Relaxed structures from a DFT study of these cases:
- cleavage on the (11-22) plane of TaN (P-6m2); WC-type structure
- the (11-22) surface of TaN (P-6m2); WC-type structure, cut between atomic planes 1.03 Å apart, with Ta and N outermost on both sides

They can include metastable forms, forms that only their symmetry keeps from distorting, and reference structures, such as a clean host or a free molecule. Many lattices were held, and may come from another functional. Learned potentials proposed many of the starting structures, and made any amorphous part.

A slab (15 N and 15 Ta atoms), relaxed in r2SCAN with the first 8 atoms held:
30
Lattice="4.1158 0 0 0 5.085 0 0 0 27.9" pbc="T T F"
Ta 3.971 0 12.423
N 1.913 4.238 12.423
N 0.866 1.695 13.452
Ta 2.924 2.543 13.452
Ta 1.877 0 14.48
N 3.935 4.238 14.48
N 2.888 1.695 15.509
Ta 0.83 2.543 15.509
Ta 2.019 0.072 6.348
Ta 0.986 2.483 7.231
N 3.053 1.635 7.373
N 2.02 4.25 8.306
Ta 4.07 5.081 8.307
N 0.941 1.709 9.329
Ta 2.996 2.544 9.321
N 4.016 4.237 10.372
Ta 1.951 5.079 10.366
N 2.963 1.695 11.386
Ta 0.905 2.543 11.393
N 1.829 4.238 16.531
Ta 3.893 5.082 16.545
N 0.782 1.702 17.558
Ta 2.858 2.54 17.565
Ta 1.758 0.017 18.604
N 3.81 4.242 18.601
N 2.755 1.664 19.472
Ta 0.786 2.554 19.763
N 1.582 4.344 20.567
Ta 3.805 0.183 20.734
N 0.349 1.75 21.494

A slab (15 N and 15 Ta atoms), relaxed in r2SCAN with the first 8 atoms held:
30
Lattice="4.1158 0 0 0 5.085 0 0 0 27.9" pbc="T T F"
Ta 3.971 0 12.423
N 1.913 4.238 12.423
N 0.866 1.695 13.452
Ta 2.924 2.543 13.452
Ta 1.877 0 14.48
N 3.935 4.238 14.48
N 2.888 1.695 15.509
Ta 0.83 2.543 15.509
N 0.077 4.26 6.299
Ta 1.975 4.996 6.315
Ta 0.957 2.574 7.267
Ta 4.05 0.011 8.306
N 1.998 4.24 8.293
N 0.951 1.709 9.349
Ta 2.992 2.533 9.334
Ta 1.954 0.013 10.359
N 4.006 4.239 10.37
N 2.958 1.695 11.399
Ta 0.901 2.546 11.389
Ta 3.903 0.003 16.535
N 1.843 4.235 16.53
N 0.758 1.7 17.603
Ta 2.83 2.551 17.58
N 3.847 4.238 18.508
Ta 1.83 0.001 18.582
N 2.653 1.787 19.539
Ta 0.669 2.704 19.742
N 1.749 4.269 20.57
Ta 2.282 0.886 21.237
N 0.487 1.61 21.527

A slab (15 N and 15 Ta atoms), relaxed in r2SCAN with the first 6 atoms held:
30
Lattice="4.1158 0 0 0 5.085 0 0 0 26.9" pbc="T T F"
Ta 3.971 0 12.423
N 1.913 4.238 12.423
N 0.866 1.695 13.452
Ta 2.923 2.543 13.452
Ta 1.876 0 14.48
N 3.934 4.238 14.48
Ta 1.969 0.047 6.304
N 0.181 4.294 6.281
Ta 0.961 2.5 7.255
N 3.039 1.656 7.383
N 2.016 4.252 8.294
Ta 4.067 5.079 8.304
N 0.939 1.709 9.325
Ta 2.99 2.536 9.328
N 4.015 4.241 10.369
Ta 1.949 5.082 10.37
N 2.962 1.695 11.394
Ta 0.901 2.544 11.39
N 2.885 1.695 15.509
Ta 0.83 2.544 15.513
N 1.832 4.241 16.534
Ta 3.898 5.082 16.534
N 0.792 1.709 17.579
Ta 2.857 2.536 17.576
N 3.831 4.252 18.61
Ta 1.78 5.079 18.599
N 2.808 1.656 19.52
Ta 0.77 2.5 19.648
Ta 3.878 0.047 20.599
N 1.55 4.294 20.622
